Relaxed structures from a DFT study of these cases:
- the sublimation In2I6(s) → In2I6(g); molecular crystal, 2 formula units per primitive cell, hypothetical packing copied from the Ga analogue
- the sublimation 1/2 In2I6(s) → InI3(g); molecular crystal, 2 formula units per primitive cell, hypothetical packing copied from the Ga analogue
- gaseous In2I6 in the saturated vapor over solid In2I6; molecular crystal, 2 formula units per primitive cell, hypothetical packing copied from the Ga analogue
- gaseous InI3 in the saturated vapor over solid In2I6; molecular crystal, 2 formula units per primitive cell, hypothetical packing copied from the Ga analogue
- gaseous InI3, the monomer of In2I6; 2 formula units per primitive cell, hypothetical packing copied from the Ga analogue

They can include metastable forms, forms that only their symmetry keeps from distorting, and reference structures, such as a clean host or a free molecule. Many lattices were held, and may come from another functional.

The crystal (In2I6), relaxed in rev-vdW-DF2 with the lattice free:
{"group": "P2_1/c", "cell": {"a": 9.835, "b": 6.026, "c": 12.137, "beta": 107.51}, "sites": [["I", "4e", 0.0007, 0.2449, 0.1254], ["I", "4e", 0.3372, 0.7157, 0.2234], ["I", "4e", 0.3422, 0.2236, 0.4432], ["In", "4e", 0.2089, 0.5017, 0.551]]}

A free molecule (6 I and 2 In atoms), relaxed in rev-vdW-DF2:
8
pbc="F F F"
I 2.349 -2.78 1.653
I 1.022 -2.579 -2.878
I -1.022 2.579 2.878
I -2.349 2.78 -1.653
I 1.697 1.169 -0.445
I -1.697 -1.169 0.445
In 1.032 -1.64 -0.375
In -1.032 1.64 0.375

A free molecule (6 I and 2 In atoms), relaxed in rev-vdW-DF2:
8
pbc="F F F"
I 2.045 -2.228 1.986
I 1.342 -3.051 -2.62
I -0.58 2.045 2.928
I -2.494 3.195 -1.245
I 1.545 1.159 -0.952
I -1.837 -1.122 -0.028
In 0.985 -1.619 -0.391
In -1.006 1.622 0.323
